Relaxed point defects in NiPt2P6 (Pbca)

Each is one defect in a periodic cell, named by the atoms that it adds and removes. Nearby atoms may have rearranged, and its site needn't be the most stable one. Unless it was free, the lattice is the bulk crystal's, which may come from another functional.

One interstitial Ni atom (Ni33P192Pt64, charge +1, atomic moments summing to 0.7 μB), loosely relaxed in r2SCAN:
289
Lattice="0 0 11.3389 0 -11.2965 5.6695 33.8048 0 0" pbc="T T T"
Ni 1.433 -0.094 1.041
P 33.021 -0.872 1.077
P 21.676 -0.617 1.139
P 27.421 -0.619 1.142
Pt 7.023 -0.001 1.068
P 4.789 -0.621 1.686
P 10.537 -0.619 1.692
Ni 32.418 -2.884 1.795
Pt 21.034 -2.819 1.767
Pt 26.782 -2.823 1.768
P 16.123 -0.69 1.77
Ni 18.278 -0.009 1.783
P 18.801 -2.168 2.424
P 24.542 -2.204 2.386
P 30.298 -2.231 2.38
P 1.918 -6.299 3.24
P 15.002 -3.48 3.245
P 7.66 -6.269 3.279
P 13.419 -6.253 3.29
P 3.499 -3.428 3.287
P 9.262 -3.442 3.282
P 1.913 -0.665 3.25
P 7.658 -0.62 3.28
P 13.418 -0.605 3.289
Pt 4.149 -5.65 3.897
Pt 9.893 -5.649 3.906
Ni 15.527 -5.638 3.886
P 17.681 -4.958 3.899
Ni 1.382 -2.823 3.888
Pt 7.023 -2.825 3.903
Pt 12.769 -2.828 3.9
P 33.026 -2.15 3.924
Pt 4.146 -0.004 3.898
Pt 9.893 -0.001 3.904
P 21.675 -7.854 3.975
P 27.416 -7.854 3.981
P 23.266 -5.028 3.975
P 29.013 -5.03 3.978
P 21.676 -2.207 3.976
P 27.421 -2.206 3.981
P 4.795 -7.852 4.522
P 10.537 -7.852 4.529
P 6.387 -5.029 4.525
P 12.128 -5.03 4.528
P 4.791 -2.205 4.525
P 10.537 -2.203 4.528
Ni 18.278 -8.459 4.62
Pt 23.909 -8.47 4.6
Pt 29.649 -8.475 4.592
P 16.119 -7.788 4.613
Pt 21.033 -5.65 4.599
Pt 26.783 -5.646 4.603
Ni 32.426 -5.634 4.626
P 0.789 -4.961 4.607
Ni 18.277 -2.811 4.619
Pt 23.91 -2.824 4.598
Pt 29.662 -2.828 4.601
P 16.119 -2.14 4.612
Pt 21.032 -0.003 4.6
P 31.863 -9.123 5.068
P 20.386 -9.076 5.212
P 26.144 -9.088 5.227
P 18.804 -6.304 5.249
P 24.543 -6.261 5.219
P 30.302 -6.244 5.218
P 20.386 -3.427 5.212
P 26.143 -3.438 5.224
P 18.803 -0.656 5.249
P 24.542 -0.614 5.22
P 30.307 -0.603 5.212
P 31.891 -3.487 5.26
P 3.504 -10.7 6.111
P 9.261 -10.681 6.118
P 15.001 -10.64 6.088
P 7.661 -7.857 6.114
P 13.419 -7.869 6.124
P 1.954 -7.771 6.062
P 3.505 -5.04 6.121
P 9.261 -5.034 6.119
P 15 -4.991 6.089
P 1.915 -2.168 6.089
P 7.661 -2.208 6.116
P 13.418 -2.22 6.124
Ni 33.231 -10.108 6.355
Pt 12.77 -11.293 6.736
P 17.685 -9.156 6.726
Pt 4.156 -8.463 6.731
Pt 9.894 -8.472 6.739
Ni 15.527 -8.484 6.719
Ni 1.387 -5.643 6.715
Pt 7.023 -5.648 6.737
Pt 12.77 -5.646 6.737
P 17.685 -3.507 6.725
Pt 4.149 -2.822 6.732
Pt 9.894 -2.824 6.739
Ni 15.527 -2.836 6.718
P 33.028 -0.694 6.722
Ni 1.382 -0.017 6.715
Pt 7.024 -0.001 6.736
P 23.266 -9.091 6.81
P 29.027 -9.087 6.817
P 21.676 -6.265 6.808
P 27.418 -6.265 6.814
P 33.016 -6.293 6.759
P 23.266 -3.443 6.809
P 29.013 -3.435 6.809
P 21.675 -0.617 6.808
P 27.419 -0.618 6.813
Pt 23.91 -11.294 7.433
Pt 29.659 -11.294 7.436
P 6.387 -9.092 7.36
P 12.128 -9.089 7.36
Pt 21.033 -8.467 7.435
Pt 26.784 -8.471 7.439
P 4.795 -6.262 7.358
P 10.538 -6.267 7.363
P 16.123 -6.337 7.439
Pt 23.91 -5.646 7.433
Pt 29.649 -5.634 7.441
P 0.784 -3.51 7.433
P 6.385 -3.441 7.359
P 12.128 -3.441 7.361
Pt 21.034 -2.819 7.436
Pt 26.782 -2.822 7.438
P 16.123 -0.689 7.439
P 4.793 -0.619 7.354
P 10.538 -0.619 7.362
P 0.875 -9.048 7.475
Ni 18.278 -5.657 7.452
Ni 32.424 -2.835 7.454
Ni 18.278 -0.009 7.452
Ni 32.415 -8.321 7.583
P 20.386 -10.69 8.047
P 20.386 -5.042 8.047
P 30.307 -2.217 8.047
P 26.146 -10.677 8.059
P 31.875 -10.665 8.121
P 24.541 -7.853 8.056
P 18.801 -7.816 8.093
P 30.293 -7.842 8.066
P 26.144 -5.027 8.06
P 31.887 -4.967 8.106
P 18.801 -2.168 8.093
P 24.541 -2.204 8.056
P 15.003 -9.127 8.914
P 1.917 -6.288 8.922
P 7.661 -6.269 8.948
P 15.002 -3.48 8.914
P 1.925 -0.679 8.906
P 7.66 -0.621 8.949
P 3.51 -9.076 8.96
P 9.264 -9.091 8.952
P 13.419 -6.253 8.959
P 3.502 -3.429 8.954
P 9.262 -3.443 8.951
P 13.419 -0.605 8.958
Ni 1.385 -2.83 9.548
Ni 15.527 -11.286 9.555
P 23.266 -10.677 9.645
P 29.013 -10.678 9.647
P 17.681 -10.606 9.568
Pt 7.024 -8.473 9.571
Pt 12.769 -8.476 9.569
Ni 1.382 -8.443 9.58
P 21.676 -7.855 9.645
P 33.028 -7.739 9.648
Pt 4.151 -5.65 9.567
Pt 9.892 -5.649 9.575
Ni 15.527 -5.638 9.556
P 17.681 -4.958 9.568
P 23.265 -5.029 9.645
P 29.011 -5.03 9.648
Pt 7.023 -2.826 9.573
Pt 12.769 -2.828 9.57
P 21.675 -2.207 9.645
P 33.029 -2.162 9.56
Pt 4.154 -0.008 9.561
Pt 9.894 -0.002 9.574
P 27.417 -7.853 9.652
P 27.419 -2.206 9.65
P 6.384 -10.678 10.195
P 12.128 -10.678 10.197
P 4.793 -7.851 10.198
P 10.538 -7.852 10.199
P 6.387 -5.03 10.196
P 12.128 -5.03 10.198
P 4.792 -2.208 10.196
P 10.537 -2.204 10.198
Ni 32.414 -0.057 10.175
Pt 26.782 -11.295 10.272
Ni 32.429 -11.286 10.295
P 0.787 -10.617 10.28
Ni 18.278 -8.46 10.289
Pt 23.908 -8.471 10.269
Pt 29.653 -8.472 10.275
P 16.12 -7.788 10.282
Pt 21.032 -5.651 10.269
Pt 26.781 -5.646 10.273
Ni 32.425 -5.623 10.313
P 0.786 -4.961 10.283
Ni 18.277 -2.811 10.288
Pt 23.908 -2.823 10.267
Pt 29.657 -2.829 10.27
P 16.119 -2.14 10.281
Pt 21.031 -0.003 10.269
Pt 26.777 0.001 10.271
P 20.386 -9.076 10.881
P 26.14 -9.088 10.894
P 31.89 -9.124 10.921
P 18.803 -6.304 10.918
P 24.542 -6.262 10.888
P 30.303 -6.247 10.885
P 31.886 -3.496 10.913
P 20.386 -3.427 10.882
P 26.141 -3.439 10.893
P 18.802 -0.656 10.919
P 24.54 -0.614 10.889
P 30.3 -0.612 10.872
P 1.913 -2.206 11.749
P 3.499 -10.698 11.791
P 9.262 -10.682 11.787
P 15.001 -10.64 11.758
P 7.661 -7.857 11.784
P 13.419 -7.869 11.793
P 1.914 -7.814 11.766
P 3.5 -5.052 11.792
P 9.26 -5.034 11.788
P 15 -4.991 11.759
P 7.66 -2.209 11.785
P 13.418 -2.22 11.794
Pt 12.771 -11.293 12.406
P 17.685 -9.156 12.395
Pt 4.145 -8.473 12.403
Pt 9.894 -8.472 12.409
Ni 15.527 -8.484 12.388
P 33.021 -6.328 12.403
Ni 1.384 -5.668 12.385
Pt 7.022 -5.65 12.407
Pt 12.769 -5.646 12.406
P 17.685 -3.507 12.395
Pt 4.146 -2.831 12.403
Pt 9.894 -2.825 12.408
Ni 15.527 -2.836 12.388
P 23.265 -9.091 12.479
P 29.007 -9.094 12.477
P 21.675 -6.265 12.478
P 27.417 -6.267 12.483
P 23.267 -3.443 12.478
P 29.01 -3.446 12.477
P 6.384 -9.091 13.027
P 12.129 -9.089 13.029
P 4.792 -6.269 13.028
P 10.537 -6.267 13.033
P 6.384 -3.443 13.029
P 12.128 -3.441 13.03
Pt 23.909 -11.293 13.102
Pt 29.658 -11.289 13.103
P 0.776 -9.168 13.092
Pt 21.033 -8.466 13.104
Pt 26.78 -8.471 13.107
Ni 32.425 -8.474 13.1
P 16.123 -6.337 13.109
Ni 18.277 -5.657 13.121
Pt 23.91 -5.646 13.102
Pt 29.656 -5.645 13.108
P 0.792 -3.547 13.114
P 20.386 -10.69 13.717
P 26.142 -10.676 13.728
P 31.897 -10.638 13.729
P 24.54 -7.852 13.725
P 30.3 -7.867 13.704
P 20.385 -5.041 13.717
P 26.143 -5.028 13.729
P 18.801 -7.815 13.763
P 31.889 -5.008 13.773
P 3.506 -9.079 14.623
P 9.263 -9.091 14.621
P 15.003 -9.127 14.583
Ni 15.527 -11.286 15.225
P 17.681 -10.606 15.237
Ni 1.393 -8.457 15.202
Pt 7.024 -8.474 15.239
Pt 12.769 -8.476 15.239
P 33.048 -7.745 15.184
P 23.264 -10.676 15.315
P 29.002 -10.686 15.313
P 6.386 -10.678 15.865
P 12.129 -10.678 15.866
P 0.801 -10.593 15.911

One interstitial Pt atom (Ni32P192Pt65, charge +2), loosely relaxed in r2SCAN:
289
Lattice="0 0 11.3389 0 -11.2965 5.6695 33.8048 0 0" pbc="T T T"
P 21.67 -0.619 1.14
P 27.413 -0.621 1.145
Ni 1.451 -0.087 1.086
P 33.02 -0.866 1.231
P 4.799 -0.618 1.686
P 10.543 -0.617 1.693
P 0.791 -3.543 1.784
Ni 32.413 -2.899 1.815
Pt 21.032 -2.821 1.769
Pt 26.771 -2.825 1.77
P 16.122 -0.689 1.768
Ni 18.276 -0.009 1.781
Pt 23.906 0 1.766
Pt 29.655 -0.009 1.774
P 18.799 -2.168 2.422
P 24.532 -2.207 2.389
P 30.285 -2.247 2.389
P 1.93 -6.292 3.238
P 15.003 -3.477 3.243
P 7.671 -6.265 3.274
P 13.421 -6.25 3.287
P 3.508 -3.427 3.291
P 9.27 -3.439 3.282
P 1.915 -0.673 3.275
P 7.666 -0.619 3.274
P 13.421 -0.602 3.287
Pt 4.156 -5.648 3.899
Pt 9.897 -5.646 3.906
Ni 15.527 -5.636 3.885
P 17.68 -4.957 3.898
Ni 1.385 -2.831 3.898
Pt 7.029 -2.822 3.899
Pt 12.771 -2.824 3.899
P 33.027 -2.167 3.948
Pt 4.149 -0.001 3.899
P 21.67 -7.857 3.977
P 27.391 -7.857 3.986
P 23.258 -5.03 3.976
P 29.001 -5.041 3.987
P 21.67 -2.208 3.978
P 27.41 -2.213 3.984
P 4.812 -7.847 4.516
P 10.544 -7.847 4.53
P 6.398 -5.026 4.521
P 12.133 -5.026 4.526
P 4.801 -2.201 4.524
P 10.543 -2.198 4.528
Ni 18.276 -8.459 4.619
Pt 23.904 -8.476 4.602
Pt 29.624 -8.484 4.556
P 16.119 -7.786 4.611
Pt 21.03 -5.652 4.6
Pt 26.768 -5.652 4.605
Ni 32.423 -5.651 4.64
P 0.79 -4.965 4.614
Ni 18.275 -2.811 4.618
Pt 23.904 -2.827 4.601
Pt 29.651 -2.842 4.608
P 16.119 -2.137 4.61
Pt 21.03 -0.003 4.602
Pt 26.773 -0.004 4.606
P 31.783 -9.219 4.69
Ni 32.421 -0.002 4.653
P 20.382 -9.077 5.215
P 26.135 -9.096 5.235
P 18.8 -6.304 5.248
P 24.531 -6.265 5.221
P 30.295 -6.263 5.222
P 20.381 -3.429 5.214
P 26.133 -3.444 5.228
P 18.8 -0.656 5.248
P 24.533 -0.618 5.222
P 30.293 -0.615 5.216
P 31.878 -3.505 5.271
P 3.525 -10.696 6.102
P 9.271 -10.679 6.116
P 15.002 -10.638 6.087
P 7.674 -7.851 6.107
P 13.422 -7.865 6.122
P 1.997 -7.756 6.053
P 3.517 -5.038 6.122
P 9.271 -5.03 6.118
P 15.001 -4.989 6.088
P 1.924 -2.178 6.088
P 7.672 -2.204 6.11
P 13.421 -2.216 6.122
Pt 33.179 -9.945 6.262
Pt 7.032 -11.295 6.732
Pt 12.772 -11.29 6.735
P 17.684 -9.157 6.724
Pt 4.185 -8.453 6.725
Pt 9.897 -8.468 6.74
Ni 15.528 -8.483 6.717
Ni 1.397 -5.644 6.721
Pt 7.033 -5.645 6.732
Pt 12.771 -5.643 6.734
P 17.683 -3.508 6.724
Pt 4.156 -2.819 6.732
Pt 9.899 -2.82 6.738
Ni 15.527 -2.834 6.717
P 33.042 -0.714 6.722
Ni 1.39 -0.024 6.711
P 23.263 -9.096 6.81
P 29.064 -9.09 6.811
P 21.671 -6.268 6.809
P 27.414 -6.267 6.817
P 33.027 -6.29 6.799
P 23.26 -3.45 6.81
P 29.002 -3.443 6.816
P 21.669 -0.62 6.809
P 27.403 -0.623 6.817
P 4.808 -0.618 7.348
P 6.408 -9.09 7.355
P 12.132 -9.085 7.358
Pt 21.034 -8.47 7.438
Pt 26.792 -8.472 7.444
P 4.812 -6.255 7.36
P 10.544 -6.264 7.364
P 16.122 -6.336 7.438
Pt 23.907 -5.653 7.436
Pt 29.649 -5.637 7.449
P 0.784 -3.515 7.433
P 6.397 -3.437 7.354
P 12.133 -3.438 7.359
Pt 21.032 -2.822 7.437
Pt 26.772 -2.825 7.44
P 16.122 -0.688 7.438
P 10.544 -0.616 7.361
Pt 23.903 0 7.434
P 1.05 -9.088 7.496
Ni 18.277 -5.658 7.45
Ni 32.421 -2.843 7.462
Ni 18.276 -0.009 7.451
Ni 32.44 -8.243 7.768
P 20.382 -10.691 8.049
P 20.383 -5.043 8.048
P 26.141 -10.678 8.062
P 24.539 -7.86 8.057
P 18.8 -7.817 8.091
P 30.295 -7.828 8.108
P 26.137 -5.03 8.062
P 31.886 -4.956 8.118
P 18.799 -2.168 8.092
P 24.53 -2.209 8.058
P 30.298 -2.223 8.052
P 31.846 -10.715 8.177
P 15.003 -9.125 8.912
P 1.923 -6.275 8.929
P 7.671 -6.267 8.943
P 15.003 -3.477 8.912
P 1.965 -0.719 8.876
P 7.671 -0.619 8.943
P 3.532 -9.073 8.956
P 9.272 -9.086 8.952
P 13.422 -6.25 8.956
P 3.516 -3.43 8.955
P 9.272 -3.439 8.95
P 13.421 -0.602 8.956
Ni 1.39 -2.833 9.546
Pt 9.896 -11.293 9.573
Ni 15.527 -11.283 9.553
P 23.26 -10.68 9.646
P 17.68 -10.605 9.566
Pt 7.03 -8.47 9.566
Pt 12.77 -8.472 9.567
Ni 1.355 -8.42 9.591
P 21.671 -7.856 9.647
Pt 4.156 -5.648 9.571
Pt 9.896 -5.647 9.575
Ni 15.527 -5.636 9.554
P 17.68 -4.957 9.567
P 23.26 -5.031 9.645
Pt 7.031 -2.824 9.567
Pt 12.771 -2.824 9.568
P 21.669 -2.208 9.647
P 33.023 -2.181 9.554
Pt 4.17 -0.012 9.553
P 28.997 -10.686 9.652
P 27.404 -7.858 9.657
P 28.999 -5.03 9.652
P 27.407 -2.215 9.653
P 33.013 -7.687 9.772
Ni 32.401 -0.096 10.069
P 6.394 -10.676 10.191
P 12.132 -10.674 10.195
P 4.802 -7.843 10.201
P 10.543 -7.847 10.2
P 6.398 -5.027 10.191
P 12.132 -5.026 10.196
P 4.805 -2.207 10.197
P 10.543 -2.199 10.199
P 0.776 -10.621 10.293
Ni 18.276 -8.459 10.287
Pt 23.906 -8.476 10.27
Pt 29.636 -8.479 10.286
P 16.12 -7.786 10.28
Pt 21.03 -5.652 10.27
Pt 26.771 -5.652 10.274
Ni 32.417 -5.601 10.349
P 0.786 -4.952 10.293
Ni 18.275 -2.811 10.287
Pt 23.901 -2.826 10.271
Pt 29.647 -2.836 10.276
P 16.119 -2.137 10.28
Pt 21.029 -0.003 10.271
Pt 26.765 -0.008 10.274
P 20.381 -9.077 10.883
P 26.129 -9.094 10.898
P 31.863 -9.132 10.941
P 18.8 -6.304 10.917
P 24.531 -6.265 10.891
P 30.288 -6.242 10.894
P 31.879 -3.485 10.931
P 20.381 -3.429 10.884
P 26.13 -3.445 10.897
P 18.799 -0.656 10.918
P 24.529 -0.617 10.892
P 30.294 -0.629 10.869
P 3.509 -10.695 11.791
P 9.27 -10.678 11.786
P 15.002 -10.637 11.756
P 7.668 -7.852 11.779
P 13.422 -7.865 11.791
P 1.915 -7.798 11.774
P 3.51 -5.045 11.794
P 9.268 -5.03 11.788
P 15.001 -4.989 11.757
P 1.918 -2.2 11.76
P 7.669 -2.205 11.78
P 13.421 -2.217 11.792
Pt 7.031 -11.295 12.4
Pt 12.772 -11.289 12.404
P 17.683 -9.156 12.394
Pt 4.151 -8.466 12.4
Pt 9.896 -8.468 12.41
Ni 15.528 -8.483 12.386
P 33.025 -6.313 12.42
Ni 1.388 -5.658 12.388
Pt 7.028 -5.647 12.402
Pt 12.77 -5.643 12.404
P 17.683 -3.508 12.394
Pt 4.151 -2.824 12.405
Pt 9.897 -2.821 12.408
Ni 15.527 -2.834 12.386
P 23.257 -9.096 12.478
P 28.976 -9.106 12.474
P 21.668 -6.268 12.478
P 27.399 -6.268 12.486
P 28.994 -3.451 12.481
P 23.259 -3.447 12.48
P 6.395 -9.087 13.022
P 12.132 -9.085 13.028
P 4.801 -6.263 13.029
P 10.543 -6.264 13.034
P 6.394 -3.439 13.025
P 12.132 -3.438 13.029
Pt 29.642 -11.295 13.1
P 0.769 -9.172 13.076
Pt 21.031 -8.47 13.107
Pt 26.764 -8.474 13.111
Ni 32.416 -8.464 13.068
P 16.122 -6.336 13.107
Ni 18.275 -5.657 13.12
Pt 23.901 -5.65 13.106
Pt 29.637 -5.646 13.113
P 20.381 -10.692 13.718
P 26.129 -10.679 13.733
P 31.875 -10.63 13.677
P 24.528 -7.856 13.728
P 30.269 -7.86 13.671
P 20.38 -5.042 13.718
P 26.13 -5.027 13.734
P 18.799 -7.816 13.761
P 31.875 -5.017 13.788
P 3.525 -9.078 14.616
P 9.273 -9.088 14.621
P 15.004 -9.125 14.581
P 33.067 -7.714 15.124
Pt 9.899 -11.295 15.241
Ni 15.527 -11.283 15.223
P 17.68 -10.605 15.236
Ni 1.405 -8.46 15.172
Pt 7.033 -8.47 15.234
Pt 12.77 -8.472 15.237
P 23.257 -10.679 15.315
P 28.978 -10.708 15.312
P 0.829 -10.616 15.807
P 6.401 -10.675 15.86
P 12.133 -10.674 15.865

One interstitial Pt atom (Ni32P192Pt65, charge +1, atomic moments summing to 0.9 μB), loosely relaxed in r2SCAN:
289
Lattice="0 0 11.3389 0 -11.2965 5.6695 33.8048 0 0" pbc="T T T"
P 21.673 -0.62 1.138
P 27.42 -0.624 1.139
Ni 1.456 -0.086 1.097
P 33.047 -0.882 1.217
P 4.791 -0.614 1.688
P 10.54 -0.616 1.694
P 0.785 -3.545 1.787
Ni 32.413 -2.905 1.817
Pt 21.031 -2.821 1.767
Pt 26.776 -2.828 1.767
P 16.122 -0.689 1.77
Ni 18.276 -0.009 1.782
Pt 23.907 0 1.764
Pt 29.659 -0.016 1.769
P 18.8 -2.168 2.423
P 24.538 -2.207 2.387
P 30.296 -2.249 2.386
P 1.924 -6.285 3.24
P 15.002 -3.478 3.245
P 7.665 -6.263 3.28
P 13.42 -6.25 3.29
P 3.5 -3.423 3.292
P 9.266 -3.44 3.284
P 1.905 -0.672 3.281
P 7.661 -0.617 3.281
P 13.419 -0.603 3.289
Pt 4.155 -5.642 3.899
Pt 9.897 -5.647 3.908
Ni 15.527 -5.637 3.886
P 17.681 -4.958 3.898
Ni 1.383 -2.827 3.904
Pt 7.027 -2.821 3.904
Pt 12.771 -2.825 3.901
P 33.027 -2.163 3.943
Pt 4.144 0.001 3.903
P 21.672 -7.857 3.974
P 27.397 -7.855 3.981
P 23.262 -5.032 3.975
P 29.009 -5.043 3.982
P 21.673 -2.208 3.975
P 27.418 -2.211 3.98
P 4.804 -7.845 4.518
P 10.541 -7.849 4.53
P 6.392 -5.025 4.528
P 12.132 -5.027 4.529
P 4.794 -2.2 4.526
P 10.54 -2.201 4.53
Ni 18.276 -8.46 4.619
Pt 23.904 -8.476 4.6
Pt 29.626 -8.484 4.556
P 16.119 -7.787 4.613
Pt 21.03 -5.653 4.598
Pt 26.775 -5.649 4.602
Ni 32.422 -5.648 4.629
P 0.78 -4.962 4.619
Ni 18.275 -2.812 4.618
Pt 23.906 -2.828 4.599
Pt 29.656 -2.842 4.605
P 16.119 -2.139 4.612
Pt 21.029 -0.005 4.6
Pt 26.778 -0.003 4.602
Ni 32.421 0 4.647
P 31.788 -9.224 4.681
P 20.384 -9.077 5.212
P 26.139 -9.094 5.23
P 18.802 -6.305 5.248
P 24.538 -6.266 5.219
P 30.305 -6.264 5.217
P 20.383 -3.429 5.211
P 26.14 -3.442 5.223
P 18.801 -0.657 5.248
P 24.539 -0.619 5.22
P 30.298 -0.615 5.212
P 31.885 -3.507 5.268
P 3.514 -10.693 6.105
P 9.267 -10.678 6.119
P 15.002 -10.638 6.088
P 7.669 -7.853 6.115
P 13.421 -7.867 6.124
P 1.989 -7.751 6.059
P 3.51 -5.036 6.125
P 9.267 -5.029 6.12
P 15.001 -4.99 6.089
P 1.92 -2.174 6.095
P 7.666 -2.205 6.117
P 13.42 -2.218 6.124
Pt 33.182 -9.951 6.259
Pt 7.03 -11.295 6.739
Pt 12.772 -11.292 6.736
P 17.684 -9.156 6.725
Pt 4.182 -8.452 6.727
Pt 9.899 -8.468 6.741
Ni 15.528 -8.483 6.719
Ni 1.396 -5.642 6.731
Pt 7.032 -5.645 6.739
Pt 12.772 -5.644 6.737
P 17.684 -3.508 6.724
Pt 4.157 -2.819 6.734
Pt 9.899 -2.82 6.741
Ni 15.527 -2.835 6.718
P 33.039 -0.714 6.714
Ni 1.387 -0.021 6.718
P 23.266 -9.095 6.809
P 29.07 -9.093 6.811
P 21.674 -6.269 6.807
P 27.422 -6.269 6.812
P 33.028 -6.306 6.785
P 23.264 -3.448 6.809
P 29.01 -3.444 6.812
P 21.671 -0.621 6.807
P 27.409 -0.626 6.813
P 6.4 -9.09 7.362
P 12.132 -9.087 7.361
Pt 21.033 -8.469 7.436
Pt 26.795 -8.474 7.44
P 4.806 -6.252 7.362
P 10.542 -6.263 7.365
P 16.122 -6.337 7.439
Pt 23.91 -5.651 7.432
Pt 29.654 -5.64 7.444
P 0.784 -3.514 7.439
P 6.392 -3.439 7.361
P 12.131 -3.439 7.362
Pt 21.031 -2.822 7.435
Pt 26.777 -2.828 7.437
P 16.122 -0.689 7.439
P 4.801 -0.616 7.352
P 10.541 -0.615 7.363
Pt 23.903 -0.001 7.432
Pt 29.644 0.001 7.427
P 1.04 -9.083 7.5
Ni 18.277 -5.658 7.451
Ni 32.422 -2.843 7.458
Ni 18.276 -0.009 7.451
Ni 32.44 -8.249 7.767
P 20.385 -10.692 8.047
P 20.385 -5.045 8.046
P 30.305 -2.223 8.048
P 26.147 -10.682 8.057
P 24.546 -7.859 8.055
P 18.801 -7.817 8.092
P 30.304 -7.83 8.107
P 26.143 -5.033 8.057
P 31.895 -4.964 8.113
P 18.8 -2.169 8.092
P 24.537 -2.209 8.056
P 31.855 -10.725 8.166
P 15.003 -9.126 8.914
P 1.916 -6.273 8.933
P 15.003 -3.478 8.914
P 1.956 -0.711 8.882
P 7.665 -0.617 8.95
P 3.521 -9.071 8.961
P 9.268 -9.088 8.953
P 7.666 -6.265 8.951
P 13.42 -6.251 8.959
P 3.507 -3.427 8.957
P 9.267 -3.44 8.953
P 13.42 -0.603 8.958
Pt 9.896 -11.295 9.575
Ni 15.527 -11.285 9.555
P 23.263 -10.682 9.645
P 29.005 -10.687 9.646
P 17.681 -10.606 9.567
Pt 7.03 -8.469 9.573
Pt 12.771 -8.472 9.57
Ni 1.359 -8.418 9.601
P 21.674 -7.856 9.644
Pt 4.152 -5.645 9.573
Pt 9.897 -5.647 9.577
Ni 15.527 -5.637 9.556
P 17.681 -4.958 9.567
P 23.263 -5.033 9.644
P 29.006 -5.031 9.647
Ni 1.387 -2.829 9.551
Pt 7.029 -2.823 9.574
Pt 12.771 -2.825 9.57
P 21.671 -2.209 9.644
P 27.413 -2.213 9.649
P 33.022 -2.175 9.553
Pt 4.166 -0.007 9.557
Pt 9.898 0.001 9.575
P 27.41 -7.856 9.653
P 33.017 -7.687 9.763
Ni 32.4 -0.087 10.047
P 6.387 -10.674 10.196
P 12.131 -10.675 10.198
P 4.798 -7.843 10.202
P 10.541 -7.849 10.201
P 6.391 -5.026 10.197
P 12.131 -5.027 10.198
P 4.797 -2.205 10.199
P 10.54 -2.201 10.2
P 0.774 -10.617 10.3
Ni 18.276 -8.46 10.288
Pt 23.906 -8.477 10.267
Pt 29.637 -8.479 10.283
P 16.119 -7.787 10.282
Pt 21.029 -5.653 10.268
Pt 26.774 -5.65 10.271
Ni 32.416 -5.597 10.337
P 0.782 -4.948 10.298
Ni 18.275 -2.812 10.288
Pt 23.903 -2.828 10.268
Pt 29.649 -2.836 10.271
P 16.119 -2.139 10.281
Pt 21.028 -0.005 10.269
Pt 26.765 -0.006 10.27
P 20.384 -9.077 10.88
P 26.133 -9.093 10.892
P 31.867 -9.132 10.932
P 18.801 -6.305 10.917
P 24.537 -6.266 10.889
P 30.294 -6.243 10.888
P 31.884 -3.484 10.932
P 20.383 -3.429 10.881
P 26.135 -3.443 10.893
P 18.8 -0.657 10.918
P 24.533 -0.619 10.89
P 30.303 -0.628 10.865
P 3.501 -10.693 11.795
P 9.266 -10.677 11.789
P 15.002 -10.638 11.758
P 7.664 -7.853 11.786
P 13.42 -7.867 11.794
P 1.91 -7.795 11.775
P 3.502 -5.043 11.797
P 9.264 -5.03 11.79
P 15 -4.99 11.759
P 1.91 -2.196 11.766
P 7.663 -2.207 11.787
P 13.42 -2.219 11.794
Pt 7.029 -11.294 12.406
Pt 12.772 -11.291 12.405
P 17.684 -9.156 12.394
Pt 4.148 -8.466 12.401
Pt 9.897 -8.468 12.411
Ni 15.528 -8.483 12.388
P 33.021 -6.308 12.41
Ni 1.386 -5.655 12.392
Pt 7.027 -5.646 12.408
Pt 12.771 -5.644 12.406
P 17.684 -3.508 12.394
Pt 4.147 -2.823 12.407
Pt 9.897 -2.821 12.41
Ni 15.527 -2.835 12.388
P 23.259 -9.094 12.478
P 28.981 -9.105 12.472
P 21.67 -6.268 12.476
P 27.406 -6.27 12.482
P 29.003 -3.451 12.478
P 23.263 -3.445 12.479
P 6.388 -9.088 13.028
P 12.131 -9.087 13.031
P 4.795 -6.261 13.029
P 10.54 -6.263 13.034
P 6.386 -3.439 13.031
P 12.13 -3.439 13.031
P 0.764 -9.168 13.076
Pt 21.029 -8.47 13.104
Pt 26.765 -8.476 13.107
Ni 32.414 -8.464 13.057
P 16.122 -6.336 13.109
Ni 18.275 -5.657 13.121
Pt 23.903 -5.649 13.103
Pt 29.643 -5.649 13.105
P 20.383 -10.693 13.716
P 26.132 -10.682 13.728
P 31.877 -10.623 13.666
P 24.532 -7.855 13.726
P 30.275 -7.86 13.67
P 20.382 -5.044 13.716
P 26.135 -5.031 13.729
P 18.799 -7.816 13.762
P 31.877 -5.012 13.789
P 3.515 -9.074 14.617
P 9.268 -9.089 14.622
P 15.003 -9.126 14.583
P 33.059 -7.71 15.114
Ni 15.527 -11.285 15.224
P 17.681 -10.606 15.237
Ni 1.4 -8.452 15.166
Pt 7.03 -8.469 15.239
Pt 12.771 -8.472 15.239
P 23.26 -10.681 15.314
P 28.981 -10.709 15.31
P 0.818 -10.6 15.805
P 6.393 -10.673 15.867
P 12.132 -10.675 15.867
